Relaxed structures from a DFT study of a Ge vacancy near the interface of pseudomorphic Si0.75Ge0.25 on Si(001)

They can include metastable forms and reference structures, such as a clean host or a free molecule. Learned potentials proposed many of the starting structures, and made any amorphous part.

A periodic cell (Ge29Si210, charge -3, net moment 1 μB), relaxed in r2SCAN:
239
Lattice="12.174 0 0 0 12.174 0 0 0 32.9198" pbc="T T T"
Si 7.961 0.612 0.72
Si 11.626 1.862 0.747
Si 6.714 4.303 0.714
Ge 10.385 5.496 0.737
Si 5.508 7.946 0.738
Ge 9.162 9.152 0.744
Ge 0.682 10.324 0.737
Si 4.311 11.579 0.747
Si 3.08 3.069 0.76
Si 1.879 6.71 0.75
Si 3.697 1.235 2.108
Ge 7.349 2.462 2.108
Si 11.017 3.66 2.133
Si 2.474 4.9 2.128
Si 6.145 6.124 2.084
Si 4.908 9.76 2.132
Si 8.519 10.993 2.127
Ge 0.098 0.033 2.161
Si 9.796 7.326 2.151
Si 1.302 8.504 2.167
Si 5.501 1.816 3.48
Si 9.208 3.052 3.496
Si 0.652 4.303 3.495
Ge 4.315 5.577 3.533
Si 7.949 6.727 3.459
Si 11.634 7.912 3.505
Si 3.114 9.167 3.55
Si 6.721 10.37 3.511
Ge 10.365 11.576 3.533
Si 1.968 0.595 3.565
Si 7.338 8.514 4.829
Si 6.107 0.035 4.869
Si 9.752 1.261 4.907
Ge 1.245 2.448 4.893
Ge 4.903 3.644 4.897
Ge 8.571 4.896 4.875
Si 0.073 6.111 4.9
Si 11.047 9.721 4.869
Si 3.76 7.427 4.993
Si 2.641 10.983 4.984
Si 7.919 0.642 6.218
Ge 9.183 9.112 6.21
Si 11.559 1.828 6.283
Si 3.055 3.065 6.3
Si 6.735 4.27 6.281
Si 10.426 5.491 6.272
Si 1.906 6.738 6.27
Ge 0.703 10.378 6.26
Si 4.492 11.531 6.445
Ge 5.61 8.126 6.455
Si 3.649 1.227 7.619
Si 7.286 2.43 7.617
Si 10.966 3.652 7.644
Si 2.465 4.897 7.64
Si 6.132 6.087 7.624
Si 9.773 7.279 7.632
Ge 8.206 10.873 7.603
Si 1.405 8.571 7.653
Si 12.096 12.169 7.655
Si 5.711 10.1 8.196
Si 1.796 0.604 8.983
Si 5.448 1.855 8.995
Si 9.114 3.016 8.985
Si 0.626 4.272 8.998
Si 4.298 5.479 8.995
Si 7.936 6.669 9.002
Ge 11.649 7.95 8.991
Ge 3.345 9.272 8.987
Si 10.193 11.503 8.954
Ge 7.106 8.632 10.127
Ge 5.991 11.974 10.101
Si 9.666 1.158 10.322
Si 1.228 2.436 10.342
Si 8.483 4.832 10.338
Si 4.856 3.657 10.372
Si 0.023 6.08 10.375
Ge 3.657 7.3 10.405
Si 10.879 9.752 10.376
Si 2.357 10.962 10.368
Si 7.813 0.521 11.627
Si 8.984 9.139 11.635
Ge 11.539 1.768 11.7
Si 3.025 3.049 11.74
Si 6.677 4.246 11.739
Ge 10.306 5.501 11.713
Si 0.551 10.333 11.723
Ge 4.203 11.598 11.726
Si 1.803 6.674 11.771
Si 5.527 7.847 11.758
Si 7.277 2.375 13.031
Si 3.591 1.234 13.13
Ge 10.929 3.637 13.14
Si 2.426 4.859 13.128
Si 6.078 6.049 13.145
Si 9.624 7.355 13.056
Si 1.201 8.524 13.09
Ge 4.856 9.697 13.123
Si 8.474 10.943 13.065
Si 12.154 12.121 13.129
Ge 11.495 7.944 14.445
Si 1.8 0.566 14.487
Ge 5.458 1.822 14.496
Si 9.047 3.028 14.466
Si 0.62 4.242 14.491
Si 4.245 5.464 14.507
Si 7.888 6.688 14.499
Si 2.999 9.102 14.507
Si 6.699 10.344 14.503
Si 10.302 11.538 14.452
Ge 9.692 1.202 15.864
Ge 1.208 2.407 15.893
Si 4.856 3.669 15.899
Si 8.491 4.857 15.856
Ge 12.156 6.071 15.877
Si 3.633 7.291 15.872
Si 7.292 8.517 15.869
Si 10.912 9.766 15.876
Si 2.412 10.933 15.868
Si 6.068 12.139 15.888
Si 5.464 7.913 17.234
Si 9.108 9.124 17.247
Si 0.581 10.35 17.235
Si 4.235 11.548 17.242
Si 7.861 0.586 17.274
Si 11.531 1.816 17.28
Si 3.058 3.042 17.275
Si 6.684 4.268 17.251
Si 10.302 5.446 17.253
Si 1.834 6.696 17.266
Si 3.65 1.204 18.621
Si 7.288 2.435 18.619
Si 10.935 3.645 18.633
Si 2.429 4.867 18.629
Si 6.077 6.094 18.615
Si 9.724 7.294 18.608
Si 1.205 8.527 18.61
Si 4.855 9.732 18.613
Si 8.503 10.943 18.628
Si 12.159 12.164 18.624
Si 1.818 0.605 19.983
Si 5.471 1.823 19.991
Si 9.114 3.037 19.994
Si 0.599 4.259 19.987
Si 4.258 5.481 19.988
Si 7.903 6.699 19.985
Si 11.556 7.905 19.975
Si 3.031 9.132 19.982
Si 6.68 10.34 19.99
Si 10.335 11.556 19.989
Si 10.953 9.731 21.349
Si 9.736 1.212 21.355
Si 1.216 2.434 21.35
Si 4.869 3.654 21.354
Si 8.516 4.872 21.352
Si 12.172 6.088 21.35
Si 3.649 7.308 21.351
Si 7.301 8.521 21.357
Si 2.434 10.958 21.352
Si 6.088 12.173 21.355
Si 7.915 0.606 22.722
Si 11.566 1.827 22.717
Si 3.043 3.047 22.717
Si 6.697 4.262 22.721
Si 10.348 5.481 22.716
Si 1.827 6.699 22.717
Si 5.477 7.915 22.721
Si 9.131 9.13 22.721
Si 0.608 10.347 22.715
Si 4.262 11.569 22.719
Si 0.008 0.003 24.083
Si 3.661 1.224 24.083
Si 7.314 2.438 24.085
Si 10.965 3.657 24.083
Si 2.442 4.875 24.083
Si 6.094 6.091 24.086
Si 9.748 7.307 24.086
Si 1.225 8.527 24.084
Si 4.879 9.745 24.084
Si 8.532 10.959 24.089
Si 1.836 0.617 25.448
Si 5.49 1.83 25.45
Si 0.619 4.268 25.45
Si 4.271 5.482 25.45
Si 3.054 9.138 25.448
Si 9.143 3.048 25.451
Si 7.925 6.699 25.452
Si 11.576 7.92 25.452
Si 6.707 10.352 25.452
Si 10.361 11.573 25.454
Si 6.106 0.008 26.818
Si 9.76 1.228 26.822
Si 1.237 2.446 26.816
Si 4.89 3.658 26.815
Si 8.54 4.874 26.818
Si 0.017 6.096 26.818
Si 3.67 7.313 26.811
Si 7.327 8.529 26.817
Si 10.978 9.75 26.819
Si 2.455 10.968 26.813
Si 7.934 0.618 28.185
Si 11.59 1.842 28.188
Si 3.068 3.054 28.181
Si 6.717 4.264 28.185
Si 10.367 5.485 28.184
Si 1.848 6.708 28.179
Si 5.5 7.919 28.175
Si 9.154 9.143 28.184
Si 0.634 10.364 28.182
Si 4.281 11.576 28.182
Si 2.466 4.885 29.544
Si 6.108 6.095 29.544
Si 9.766 7.315 29.546
Si 1.251 8.539 29.545
Si 4.902 9.747 29.539
Si 0.039 0.019 29.552
Si 3.682 1.232 29.551
Si 7.332 2.442 29.556
Si 10.987 3.668 29.559
Si 8.555 10.973 29.554
Si 1.865 0.63 30.925
Si 5.506 1.838 30.925
Si 9.163 3.049 30.923
Si 0.649 4.283 30.918
Si 4.287 5.493 30.919
Si 7.934 6.711 30.904
Si 11.6 7.926 30.903
Si 3.085 9.14 30.91
Si 6.724 10.362 30.91
Si 10.39 11.587 30.916
Si 6.127 0.01 32.286
Si 9.796 1.231 32.301
Si 1.264 2.465 32.293
Si 4.891 3.667 32.289
Si 8.531 4.884 32.263
Si 0.065 6.12 32.277
Si 3.69 7.322 32.292
Si 7.314 8.531 32.269
Si 11 9.752 32.258
Si 2.514 10.976 32.269

A periodic cell (Ge29Si210, charge -3, net moment 1 μB), relaxed in r2SCAN:
239
Lattice="12.174 0 0 0 12.174 0 0 0 32.9198" pbc="T T T"
Si 7.903 0.634 0.716
Si 11.557 1.909 0.743
Si 6.662 4.333 0.725
Si 1.819 6.724 0.743
Si 5.457 7.963 0.738
Ge 9.114 9.166 0.745
Ge 0.62 10.348 0.726
Si 4.259 11.601 0.747
Si 3.026 3.079 0.753
Ge 10.321 5.517 0.758
Ge 0.006 0.07 2.127
Si 3.649 1.256 2.114
Ge 7.298 2.486 2.107
Si 2.399 4.904 2.115
Si 6.082 6.154 2.105
Si 1.222 8.519 2.147
Si 4.841 9.773 2.125
Si 8.461 11.011 2.116
Si 10.97 3.699 2.17
Si 9.72 7.348 2.176
Si 1.857 0.655 3.51
Si 5.462 1.842 3.493
Si 9.144 3.078 3.509
Si 0.606 4.366 3.544
Ge 4.227 5.568 3.51
Si 7.867 6.771 3.508
Si 11.569 7.929 3.513
Si 3.025 9.183 3.517
Si 6.661 10.388 3.494
Ge 10.293 11.604 3.526
Si 6.077 0.041 4.861
Si 9.705 1.285 4.915
Ge 1.207 2.492 4.908
Ge 4.858 3.673 4.91
Ge 8.514 4.923 4.894
Si 3.589 7.394 4.938
Si 7.225 8.574 4.886
Si 10.959 9.74 4.853
Si 2.457 11.024 4.877
Si 0.037 6.189 4.975
Si 7.877 0.672 6.245
Ge 9.123 9.109 6.226
Si 4.276 11.649 6.239
Si 11.52 1.862 6.286
Si 3.022 3.126 6.328
Si 6.68 4.316 6.31
Si 10.377 5.501 6.284
Ge 0.597 10.384 6.253
Si 1.831 6.881 6.419
Ge 5.385 8.038 6.368
Si 0 0.059 7.633
Si 3.631 1.265 7.617
Si 7.281 2.475 7.64
Si 9.706 7.271 7.642
Ge 8.523 10.996 7.636
Si 10.957 3.674 7.657
Si 2.426 4.962 7.673
Si 6.027 6.125 7.673
Si 1.307 8.77 7.876
Ge 4.605 9.912 7.869
Si 1.92 0.348 8.956
Si 5.45 1.891 8.992
Si 9.124 3.031 9.006
Si 0.646 4.188 9.018
Si 7.884 6.677 8.995
Ge 11.561 7.895 9.006
Si 6.665 10.393 8.983
Si 10.392 11.55 9.021
Si 4.203 5.616 9.072
Si 2.575 10.141 9.687
Si 1.315 2.274 10.297
Ge 6.096 0.043 10.393
Si 9.741 1.19 10.358
Si 4.838 3.717 10.371
Si 8.48 4.849 10.354
Si 0.054 6.031 10.388
Ge 3.529 7.605 10.369
Ge 7.268 8.532 10.382
Si 10.947 9.717 10.426
Si 0.788 10.193 11.534
Ge 4.094 11.359 11.509
Ge 11.635 1.729 11.707
Si 3.052 2.976 11.723
Si 6.684 4.241 11.746
Ge 10.336 5.477 11.722
Si 7.958 0.611 11.773
Si 1.852 6.63 11.78
Si 5.45 7.845 11.782
Si 9.117 9.139 11.768
Si 3.618 1.078 12.997
Si 0.113 11.993 13.005
Si 7.329 2.428 13.106
Ge 10.979 3.602 13.137
Si 2.454 4.796 13.112
Si 6.095 6.046 13.136
Si 9.7 7.31 13.124
Si 1.233 8.474 13.087
Ge 4.897 9.711 13.144
Si 8.538 10.949 13.14
Si 1.852 0.504 14.433
Ge 5.455 1.743 14.437
Si 10.429 11.497 14.423
Si 9.112 3.035 14.506
Si 0.659 4.212 14.494
Si 4.266 5.427 14.493
Si 7.91 6.668 14.507
Ge 11.563 7.915 14.488
Si 3.033 9.067 14.501
Si 6.739 10.331 14.532
Ge 9.763 1.163 15.843
Ge 1.246 2.351 15.857
Si 4.873 3.61 15.858
Si 8.529 4.851 15.88
Ge 0.026 6.033 15.897
Si 3.662 7.257 15.866
Si 7.323 8.495 15.88
Si 10.957 9.741 15.894
Si 2.444 10.898 15.859
Si 6.097 12.123 15.895
Si 6.7 4.224 17.229
Si 5.487 7.883 17.232
Si 0.62 10.329 17.246
Si 4.259 11.523 17.239
Si 7.91 0.563 17.255
Si 11.577 1.789 17.273
Si 3.081 3.007 17.254
Si 10.337 5.434 17.272
Si 1.871 6.669 17.275
Si 9.139 9.106 17.253
Si 3.67 1.18 18.615
Si 7.319 2.407 18.607
Si 10.964 3.617 18.629
Si 2.453 4.831 18.623
Si 6.094 6.056 18.601
Si 9.751 7.28 18.619
Si 1.231 8.502 18.616
Si 4.874 9.705 18.61
Si 8.523 10.923 18.626
Si 0.01 12.142 18.629
Si 1.838 0.591 19.986
Si 5.493 1.801 19.979
Si 9.135 3.018 19.988
Si 0.619 4.239 19.986
Si 4.276 5.455 19.984
Si 7.916 6.675 19.976
Si 11.577 7.893 19.983
Si 3.051 9.114 19.986
Si 6.694 10.322 19.985
Si 10.351 11.54 19.988
Si 4.882 3.631 21.348
Si 8.527 4.853 21.347
Si 0.009 6.07 21.35
Si 3.659 7.285 21.348
Si 7.306 8.499 21.35
Si 9.743 1.195 21.355
Si 1.225 2.417 21.352
Si 10.962 9.718 21.353
Si 2.443 10.941 21.353
Si 6.094 12.154 21.351
Si 7.916 0.595 22.72
Si 11.569 1.817 22.717
Si 3.05 3.036 22.715
Si 6.702 4.25 22.717
Si 10.352 5.469 22.713
Si 1.831 6.688 22.716
Si 5.48 7.902 22.718
Si 9.131 9.117 22.716
Si 0.612 10.34 22.717
Si 4.266 11.559 22.719
Si 3.654 1.213 24.084
Si 7.308 2.426 24.083
Si 10.959 3.646 24.082
Si 2.438 4.863 24.082
Si 6.09 6.079 24.083
Si 9.742 7.295 24.083
Si 1.22 8.516 24.083
Si 4.872 9.733 24.082
Si 8.524 10.947 24.086
Si 0.001 12.168 24.084
Si 1.825 0.615 25.45
Si 5.478 1.829 25.45
Si 9.131 3.045 25.449
Si 0.609 4.266 25.448
Si 4.261 5.48 25.448
Si 11.564 7.917 25.449
Si 3.043 9.136 25.448
Si 7.914 6.697 25.45
Si 6.694 10.349 25.451
Si 10.347 11.569 25.452
Si 6.083 0.005 26.817
Si 9.737 1.224 26.82
Si 1.214 2.443 26.817
Si 4.867 3.657 26.815
Si 8.518 4.871 26.816
Si 12.171 6.093 26.816
Si 3.65 7.311 26.811
Si 7.306 8.526 26.816
Si 10.956 9.746 26.817
Si 2.434 10.966 26.815
Si 7.905 0.624 28.183
Si 11.561 1.846 28.186
Si 3.039 3.062 28.182
Si 6.688 4.272 28.183
Si 10.341 5.489 28.181
Si 1.823 6.714 28.178
Si 5.475 7.925 28.175
Si 9.128 9.15 28.184
Si 0.607 10.366 28.181
Si 4.254 11.583 28.185
Si 0 0.022 29.549
Si 2.427 4.892 29.546
Si 6.073 6.101 29.544
Si 9.729 7.319 29.543
Si 1.216 8.542 29.546
Si 4.868 9.753 29.539
Si 3.645 1.241 29.553
Si 7.292 2.449 29.553
Si 10.948 3.672 29.558
Si 8.518 10.98 29.553
Si 1.82 0.641 30.922
Si 5.463 1.856 30.927
Si 9.114 3.068 30.92
Si 0.603 4.295 30.919
Si 4.246 5.507 30.919
Si 7.895 6.723 30.905
Si 11.557 7.935 30.901
Si 3.046 9.153 30.911
Si 6.685 10.375 30.91
Si 10.347 11.605 30.916
Si 10.948 9.764 32.25
Si 6.077 0.025 32.283
Si 9.739 1.256 32.297
Si 1.211 2.474 32.29
Si 4.844 3.687 32.294
Si 8.482 4.898 32.269
Si 0.004 6.129 32.281
Si 3.64 7.333 32.292
Si 7.268 8.542 32.27
Si 2.465 10.99 32.268

A periodic cell (Ge29Si210, charge -2), relaxed in r2SCAN:
239
Lattice="12.174 0 0 0 12.174 0 0 0 32.9198" pbc="T T T"
Si 7.96 0.612 0.72
Si 11.627 1.86 0.748
Si 6.715 4.302 0.714
Ge 10.385 5.496 0.736
Si 1.879 6.71 0.75
Si 5.508 7.946 0.738
Ge 9.162 9.151 0.744
Ge 0.681 10.324 0.737
Si 4.311 11.579 0.747
Si 3.079 3.069 0.759
Si 3.697 1.235 2.107
Ge 7.35 2.462 2.109
Si 11.017 3.661 2.133
Si 2.475 4.9 2.128
Si 6.146 6.124 2.083
Si 4.909 9.759 2.131
Si 8.519 10.993 2.127
Ge 0.099 0.032 2.162
Si 9.797 7.325 2.151
Si 1.302 8.504 2.166
Si 5.501 1.816 3.479
Si 9.208 3.052 3.496
Si 0.652 4.303 3.495
Ge 4.316 5.576 3.533
Si 7.949 6.726 3.459
Si 11.635 7.912 3.505
Si 3.114 9.167 3.549
Si 6.721 10.37 3.51
Ge 10.365 11.576 3.533
Si 1.969 0.594 3.566
Si 7.338 8.514 4.829
Si 6.107 0.036 4.868
Si 9.753 1.261 4.907
Ge 1.245 2.448 4.893
Ge 4.904 3.644 4.897
Ge 8.572 4.896 4.875
Si 0.075 6.111 4.9
Si 11.048 9.721 4.869
Si 3.761 7.427 4.992
Si 2.643 10.982 4.985
Si 7.919 0.643 6.218
Ge 9.183 9.112 6.21
Si 11.559 1.827 6.283
Si 3.055 3.065 6.3
Si 6.735 4.27 6.28
Si 10.427 5.491 6.271
Si 1.907 6.738 6.269
Ge 0.703 10.378 6.259
Si 4.493 11.532 6.445
Ge 5.61 8.127 6.455
Si 3.649 1.227 7.619
Si 7.286 2.431 7.617
Si 10.966 3.653 7.644
Si 2.466 4.897 7.641
Si 6.133 6.087 7.623
Si 9.775 7.279 7.632
Ge 8.206 10.873 7.602
Si 1.407 8.572 7.652
Si 12.096 12.169 7.654
Si 5.712 10.099 8.196
Si 1.795 0.604 8.982
Si 5.449 1.855 8.995
Si 9.114 3.016 8.985
Si 0.626 4.272 8.998
Si 4.299 5.479 8.995
Si 7.937 6.669 9.001
Ge 11.651 7.951 8.991
Ge 3.348 9.271 8.988
Si 10.193 11.503 8.954
Ge 7.106 8.632 10.127
Ge 5.992 11.974 10.101
Si 9.666 1.159 10.323
Si 1.228 2.436 10.342
Si 8.484 4.833 10.338
Si 4.856 3.657 10.372
Si 0.024 6.081 10.375
Ge 3.658 7.3 10.406
Si 10.879 9.752 10.375
Si 2.359 10.963 10.368
Si 7.813 0.521 11.628
Si 8.984 9.14 11.634
Ge 11.539 1.768 11.7
Si 3.025 3.049 11.74
Si 6.677 4.246 11.739
Ge 10.306 5.502 11.713
Si 0.552 10.333 11.722
Ge 4.204 11.599 11.726
Si 1.804 6.675 11.771
Si 5.527 7.847 11.759
Si 7.277 2.376 13.032
Si 3.591 1.235 13.13
Ge 10.929 3.637 13.139
Si 2.426 4.859 13.128
Si 6.078 6.049 13.146
Si 9.624 7.355 13.055
Si 1.201 8.524 13.09
Ge 4.856 9.698 13.123
Si 8.474 10.943 13.066
Si 12.154 12.122 13.128
Ge 11.494 7.945 14.445
Si 1.8 0.566 14.487
Ge 5.457 1.822 14.497
Si 9.047 3.028 14.466
Si 0.62 4.242 14.491
Si 4.245 5.463 14.507
Si 7.888 6.688 14.5
Si 2.999 9.102 14.507
Si 6.699 10.345 14.504
Si 10.302 11.538 14.453
Ge 9.692 1.202 15.864
Ge 1.208 2.407 15.893
Si 4.856 3.669 15.9
Si 8.491 4.857 15.857
Ge 12.155 6.072 15.876
Si 3.633 7.291 15.872
Si 7.293 8.518 15.869
Si 10.912 9.765 15.876
Si 2.412 10.933 15.868
Si 6.068 12.139 15.889
Si 5.464 7.913 17.234
Si 9.108 9.124 17.248
Si 0.581 10.35 17.236
Si 4.235 11.548 17.242
Si 7.862 0.586 17.274
Si 11.53 1.816 17.279
Si 3.058 3.041 17.276
Si 6.684 4.267 17.252
Si 10.303 5.446 17.253
Si 1.833 6.696 17.265
Si 3.65 1.204 18.622
Si 7.288 2.435 18.62
Si 10.935 3.645 18.633
Si 2.429 4.867 18.629
Si 6.077 6.094 18.615
Si 9.724 7.294 18.609
Si 1.204 8.526 18.611
Si 4.855 9.732 18.614
Si 8.503 10.943 18.628
Si 12.158 12.164 18.624
Si 1.818 0.605 19.983
Si 5.471 1.823 19.992
Si 9.113 3.037 19.994
Si 0.598 4.258 19.987
Si 4.257 5.48 19.988
Si 7.903 6.698 19.985
Si 11.555 7.905 19.975
Si 3.031 9.131 19.982
Si 6.679 10.34 19.99
Si 10.335 11.556 19.989
Si 10.953 9.731 21.35
Si 9.735 1.212 21.355
Si 1.216 2.434 21.351
Si 4.868 3.654 21.354
Si 8.516 4.872 21.352
Si 12.173 6.088 21.351
Si 3.649 7.308 21.352
Si 7.3 8.521 21.357
Si 2.434 10.958 21.352
Si 6.087 12.172 21.355
Si 7.915 0.606 22.723
Si 11.566 1.827 22.717
Si 3.043 3.047 22.717
Si 6.696 4.263 22.721
Si 10.348 5.48 22.716
Si 1.826 6.698 22.718
Si 5.477 7.914 22.721
Si 9.131 9.13 22.721
Si 0.608 10.347 22.715
Si 4.261 11.568 22.719
Si 0.007 0.003 24.083
Si 3.66 1.224 24.084
Si 7.314 2.438 24.085
Si 10.965 3.656 24.083
Si 2.442 4.874 24.084
Si 6.094 6.091 24.087
Si 9.748 7.307 24.086
Si 1.225 8.527 24.084
Si 4.878 9.745 24.085
Si 8.532 10.959 24.089
Si 1.836 0.617 25.448
Si 5.49 1.83 25.449
Si 0.619 4.268 25.45
Si 3.053 9.138 25.448
Si 9.142 3.048 25.451
Si 4.271 5.482 25.45
Si 7.925 6.699 25.451
Si 11.575 7.92 25.452
Si 6.707 10.352 25.452
Si 10.36 11.573 25.454
Si 6.105 0.008 26.818
Si 9.76 1.228 26.822
Si 1.236 2.446 26.817
Si 4.89 3.658 26.816
Si 8.539 4.875 26.818
Si 0.017 6.096 26.818
Si 3.669 7.313 26.811
Si 7.326 8.529 26.817
Si 10.977 9.75 26.819
Si 2.454 10.968 26.813
Si 7.933 0.618 28.185
Si 11.59 1.841 28.188
Si 3.067 3.054 28.181
Si 6.716 4.264 28.186
Si 10.367 5.486 28.184
Si 1.848 6.708 28.179
Si 5.499 7.919 28.175
Si 9.154 9.143 28.185
Si 0.634 10.363 28.182
Si 4.28 11.576 28.182
Si 2.465 4.885 29.544
Si 6.107 6.095 29.543
Si 9.765 7.315 29.546
Si 1.251 8.539 29.545
Si 4.902 9.747 29.538
Si 0.038 0.018 29.552
Si 3.682 1.232 29.551
Si 7.332 2.442 29.557
Si 10.986 3.668 29.559
Si 8.554 10.972 29.554
Si 1.864 0.629 30.925
Si 5.505 1.837 30.924
Si 9.163 3.049 30.924
Si 0.648 4.283 30.917
Si 4.287 5.493 30.919
Si 7.933 6.71 30.903
Si 11.599 7.926 30.904
Si 3.085 9.14 30.909
Si 6.724 10.362 30.91
Si 10.39 11.586 30.915
Si 6.127 0.01 32.286
Si 9.796 1.23 32.302
Si 1.263 2.465 32.292
Si 4.891 3.667 32.288
Si 8.531 4.884 32.262
Si 0.064 6.12 32.277
Si 3.69 7.322 32.291
Si 7.314 8.53 32.269
Si 11 9.752 32.258
Si 2.514 10.975 32.268

A periodic cell (Ge29Si210, charge -1, net moment 1 μB), relaxed in r2SCAN:
239
Lattice="12.174 0 0 0 12.174 0 0 0 32.9198" pbc="T T T"
Si 7.925 0.603 0.713
Si 11.56 1.875 0.708
Si 3.041 3.038 0.707
Si 6.692 4.282 0.7
Ge 10.347 5.48 0.739
Si 1.831 6.69 0.721
Si 5.478 7.927 0.718
Ge 9.128 9.139 0.735
Ge 0.631 10.318 0.705
Si 4.277 11.569 0.727
Ge 0.006 0.042 2.091
Si 3.667 1.231 2.08
Ge 7.314 2.446 2.112
Si 10.978 3.65 2.144
Si 2.408 4.848 2.064
Si 6.121 6.104 2.061
Si 9.753 7.315 2.148
Si 1.236 8.489 2.122
Si 4.866 9.741 2.099
Si 8.49 10.982 2.116
Si 1.856 0.648 3.448
Ge 4.263 5.472 3.422
Si 5.467 1.791 3.486
Si 9.167 3.036 3.512
Si 0.62 4.306 3.498
Si 7.91 6.713 3.466
Si 11.589 7.906 3.503
Si 3.048 9.142 3.478
Si 6.681 10.352 3.48
Ge 10.329 11.569 3.533
Si 3.648 7.291 4.811
Si 7.298 8.522 4.824
Si 2.451 11.019 4.787
Si 9.714 1.239 4.927
Ge 1.213 2.45 4.89
Ge 4.876 3.625 4.897
Ge 8.548 4.894 4.892
Si 0.051 6.125 4.91
Si 11.003 9.711 4.878
Si 6.068 12.158 4.865
Si 7.861 0.627 6.246
Ge 5.457 7.904 6.223
Ge 9.146 9.085 6.233
Si 4.218 11.588 6.209
Si 11.536 1.824 6.292
Si 3.033 3.06 6.311
Si 6.709 4.271 6.291
Si 10.42 5.489 6.28
Si 1.902 6.751 6.274
Ge 0.686 10.358 6.257
Si 3.617 1.204 7.626
Si 7.284 2.438 7.635
Si 2.48 4.913 7.645
Si 6.105 6.088 7.648
Ge 4.386 9.633 7.62
Ge 8.374 10.92 7.644
Si 12.138 0.002 7.651
Si 10.977 3.659 7.656
Si 9.873 7.306 7.654
Si 1.717 8.685 7.664
Si 1.825 0.525 9.021
Si 5.437 1.865 8.986
Si 9.124 3.033 8.998
Si 0.651 4.265 9.007
Si 7.977 6.691 8.973
Ge 11.839 7.999 8.986
Si 6.423 10.262 8.978
Si 10.296 11.533 9.016
Si 4.259 5.58 9.053
Si 1.264 2.411 10.347
Si 8.493 4.858 10.347
Ge 3.527 7.587 10.273
Si 2.408 10.778 10.302
Ge 6.052 0.001 10.359
Si 9.713 1.196 10.357
Si 4.848 3.696 10.367
Si 0.089 6.094 10.389
Ge 7.248 8.498 10.375
Si 10.974 9.75 10.402
Ge 11.586 1.783 11.728
Si 6.681 4.262 11.74
Ge 10.342 5.526 11.704
Si 9.118 9.151 11.738
Ge 4.164 11.535 11.743
Si 7.919 0.602 11.756
Si 3.043 3.048 11.751
Si 1.881 6.682 11.781
Si 5.411 7.838 11.758
Si 0.628 10.337 11.759
Si 3.596 1.222 13.129
Si 7.308 2.441 13.097
Ge 10.958 3.661 13.146
Si 2.448 4.861 13.143
Si 6.072 6.063 13.143
Si 9.682 7.336 13.118
Si 1.228 8.505 13.117
Si 8.526 10.96 13.129
Ge 4.881 9.692 13.167
Si 0.014 12.127 13.151
Si 1.821 0.572 14.514
Ge 5.466 1.816 14.504
Si 9.088 3.066 14.504
Si 0.644 4.252 14.506
Si 4.26 5.461 14.524
Si 7.89 6.695 14.505
Ge 11.54 7.943 14.495
Si 3.013 9.1 14.538
Si 6.727 10.347 14.533
Si 10.349 11.55 14.498
Ge 9.713 1.219 15.888
Ge 1.221 2.416 15.91
Si 4.868 3.665 15.911
Si 8.505 4.879 15.884
Ge 0.006 6.066 15.911
Si 3.65 7.287 15.894
Si 7.31 8.515 15.889
Si 10.935 9.767 15.911
Si 2.427 10.935 15.891
Si 6.084 12.145 15.905
Si 7.877 0.593 17.287
Si 11.549 1.822 17.301
Si 3.07 3.045 17.29
Si 6.695 4.264 17.264
Si 10.317 5.456 17.278
Si 1.853 6.695 17.291
Si 5.478 7.912 17.251
Si 9.123 9.125 17.267
Si 0.6 10.353 17.263
Si 4.25 11.55 17.258
Si 3.658 1.206 18.633
Si 7.295 2.436 18.634
Si 2.439 4.864 18.649
Si 6.085 6.09 18.627
Si 9.735 7.298 18.63
Si 1.216 8.525 18.631
Si 4.864 9.731 18.627
Si 8.51 10.945 18.639
Si 12.166 12.166 18.643
Si 10.942 3.648 18.65
Si 1.825 0.607 19.995
Si 5.476 1.822 20.002
Si 9.119 3.035 20.006
Si 0.604 4.259 20.001
Si 4.266 5.479 20.002
Si 7.908 6.696 19.996
Si 11.564 7.907 19.991
Si 3.04 9.131 19.996
Si 6.685 10.34 19.999
Si 10.339 11.556 20
Si 9.734 1.209 21.364
Si 1.215 2.432 21.36
Si 4.869 3.65 21.364
Si 8.515 4.868 21.361
Si 12.173 6.086 21.361
Si 3.65 7.305 21.361
Si 7.299 8.518 21.363
Si 10.952 9.731 21.36
Si 2.434 10.956 21.361
Si 6.086 12.17 21.362
Si 7.91 0.602 22.727
Si 11.563 1.823 22.722
Si 3.04 3.044 22.724
Si 6.694 4.259 22.727
Si 10.345 5.476 22.721
Si 1.824 6.696 22.724
Si 5.474 7.912 22.726
Si 9.127 9.126 22.725
Si 0.606 10.346 22.721
Si 4.259 11.566 22.724
Si 3.651 1.218 24.086
Si 7.304 2.431 24.087
Si 10.956 3.651 24.085
Si 2.433 4.87 24.086
Si 6.085 6.086 24.088
Si 9.738 7.301 24.087
Si 1.216 8.522 24.086
Si 4.869 9.74 24.087
Si 8.522 10.953 24.09
Si 12.172 12.172 24.086
Si 1.825 0.61 25.448
Si 5.477 1.825 25.449
Si 9.13 3.041 25.449
Si 0.607 4.262 25.449
Si 4.259 5.478 25.449
Si 7.913 6.694 25.45
Si 11.564 7.913 25.449
Si 3.042 9.133 25.448
Si 6.694 10.347 25.451
Si 10.348 11.565 25.452
Si 6.086 0 26.812
Si 9.741 1.218 26.815
Si 1.219 2.437 26.813
Si 4.869 3.652 26.811
Si 8.52 4.866 26.812
Si -0.001 6.088 26.813
Si 3.652 7.307 26.809
Si 7.307 8.522 26.812
Si 10.958 9.739 26.813
Si 2.436 10.959 26.812
Si 7.911 0.61 28.174
Si 11.569 1.83 28.177
Si 3.046 3.046 28.176
Si 6.693 4.26 28.175
Si 10.346 5.476 28.173
Si 1.828 6.7 28.173
Si 5.481 7.913 28.17
Si 9.132 9.134 28.177
Si 0.611 10.349 28.174
Si 4.26 11.568 28.177
Si 0.005 0.002 29.536
Si 3.655 1.222 29.543
Si 7.301 2.435 29.538
Si 10.959 3.655 29.542
Si 2.439 4.876 29.535
Si 6.084 6.088 29.535
Si 9.736 7.302 29.533
Si 1.223 8.526 29.538
Si 4.876 9.738 29.533
Si 8.525 10.963 29.541
Si 1.828 0.61 30.902
Si 5.48 1.829 30.912
Si 9.127 3.043 30.898
Si 0.616 4.269 30.9
Si 4.261 5.485 30.904
Si 7.908 6.699 30.896
Si 11.565 7.91 30.889
Si 3.056 9.129 30.9
Si 6.697 10.353 30.9
Si 10.354 11.579 30.901
Si 10.957 9.739 32.235
Si 6.097 0.001 32.275
Si 9.743 1.23 32.273
Si 1.219 2.44 32.261
Si 4.865 3.66 32.269
Si 8.505 4.867 32.251
Si 0.019 6.1 32.26
Si 3.654 7.307 32.278
Si 7.284 8.519 32.256
Si 2.477 10.964 32.253
